Relaxed structures: Fm-3m Au(110) on R-3m NaInSe2(01-12)

5 cells of Au(110) on 2 of NaInSe2(01-12), with [001] along [2-1-10]; the film is strained by +0.0% and −3.2% in the plane and +2.8% along its normal. The learned potential PET-MAD placed the film on the substrate, for up to three pairs of terminations. DFT then relaxed up to 6 Å on each side of the interface, with the rest of the substrate held and the rest of the film rigid, and the same atoms of each slab alone.

The interface (Au40In14Na14Se28), relaxed in r2SCAN+rVV10:
96
Lattice="3.9795 0 0 0 14.54 0 0 0 48" pbc="T T F"
Se 0.026 5.424 6.936
Se 0.026 12.694 6.936
Na 0.008 0.602 8.544
In 2.011 4.713 8.499
Na 0.008 7.872 8.544
In 2.011 11.983 8.499
Se 3.974 3.268 9.98
Se 3.974 10.537 9.98
Se 1.995 6.663 10.344
Se 1.995 13.933 10.344
Na 1.991 1.908 11.783
In 0.002 5.431 11.809
Na 1.991 9.178 11.783
In 0.002 12.701 11.809
Se 1.99 4.356 13.378
Se 1.99 11.625 13.378
Se 0 0.382 13.491
Se 0 7.652 13.491
Na 0 2.913 15.069
In 1.99 6.548 15.069
Na 0 10.183 15.069
In 1.99 13.818 15.069
Se 0 5.445 16.648
Se 0 12.715 16.648
Se 1.99 1.471 16.761
Se 1.99 8.741 16.761
In 0 0.367 18.339
Na 1.99 4.003 18.339
In 0 7.637 18.339
Na 1.99 11.272 18.339
Se 1.99 6.534 19.918
Se 1.99 13.804 19.918
Se 0 2.56 20.03
Se 0 9.831 20.03
In 1.99 1.457 21.609
Na 0 5.092 21.609
In 1.99 8.727 21.609
Na 0 12.362 21.609
Se 0 0.353 23.187
Se 0 7.623 23.187
Se 1.99 3.65 23.3
Se 1.99 10.92 23.3
In 0.001 9.775 24.825
In 0.002 2.525 24.928
Na 1.99 6.174 24.87
Na 1.99 13.622 24.878
Se 0.001 12.084 26.359
Se 1.992 1.596 26.529
Se 1.992 8.724 26.46
Se 0.002 4.886 26.676
In 1.991 10.981 27.882
In 1.992 3.856 28.181
Na 0.009 7.141 28.439
Na 0.027 13.539 28.715
Se 0.01 1.6 29.478
Se 0.002 9.767 29.649
Au 2.024 11.946 30.41
Au 2.001 5.651 30.466
Au 2 8.332 30.64
Au 2.014 0.098 30.734
Au 2.01 2.986 30.76
Au 0.016 7.168 32.137
Au 0.031 13.105 32.103
Au 0.021 4.349 32.218
Au 0.032 10.239 32.217
Au 0.027 1.483 32.332
Au 2.017 8.706 33.635
Au 2.021 11.664 33.62
Au 2.015 2.945 33.749
Au 2.012 5.821 33.661
Au 2.019 14.512 33.719
Au 0.026 7.287 35.139
Au 0.029 10.186 35.098
Au 0.028 1.454 35.186
Au 0.026 4.399 35.18
Au 0.029 13.065 35.155
Au 2.017 0.013 36.661
Au 2.017 2.921 36.661
Au 2.017 5.829 36.661
Au 2.017 8.737 36.661
Au 2.017 11.645 36.661
Au 0.027 1.468 38.136
Au 0.027 4.376 38.136
Au 0.027 7.284 38.136
Au 0.027 10.192 38.136
Au 0.027 13.1 38.136
Au 2.018 0.01 39.72
Au 2.018 2.918 39.72
Au 2.018 5.826 39.72
Au 2.018 8.734 39.72
Au 2.018 11.642 39.72
Au 0.031 1.464 41.066
Au 0.031 4.371 41.066
Au 0.031 7.279 41.066
Au 0.031 10.187 41.066
Au 0.031 13.095 41.066

The strained slab of Fm-3m Au(110) alone (Au40), relaxed in r2SCAN+rVV10:
40
Lattice="3.9795 0 0 0 14.54 0 0 0 24" pbc="T T F"
Au 2.023 2.89 6.868
Au 2.023 5.798 6.868
Au 2.023 8.706 6.868
Au 2.023 11.614 6.868
Au 2.023 14.522 6.868
Au 0.033 1.436 8.212
Au 0.033 4.344 8.212
Au 0.033 7.252 8.212
Au 0.033 10.16 8.212
Au 0.033 13.068 8.212
Au 2.022 2.89 9.776
Au 2.022 5.798 9.776
Au 2.022 8.706 9.776
Au 2.022 11.614 9.776
Au 2.022 14.522 9.776
Au 0.032 1.436 11.226
Au 0.032 4.344 11.226
Au 0.032 7.252 11.226
Au 0.032 10.16 11.226
Au 0.032 13.068 11.226
Au 2.022 2.89 12.758
Au 2.022 5.798 12.758
Au 2.022 8.706 12.758
Au 2.022 11.614 12.758
Au 2.022 14.522 12.758
Au 0.031 1.437 14.233
Au 0.031 4.345 14.233
Au 0.031 7.253 14.233
Au 0.031 10.161 14.233
Au 0.031 13.069 14.233
Au 2.023 2.887 15.818
Au 2.023 5.795 15.818
Au 2.023 8.703 15.818
Au 2.023 11.611 15.818
Au 2.023 14.519 15.818
Au 0.036 1.432 17.163
Au 0.036 4.34 17.163
Au 0.036 7.248 17.163
Au 0.036 10.156 17.163
Au 0.036 13.064 17.163
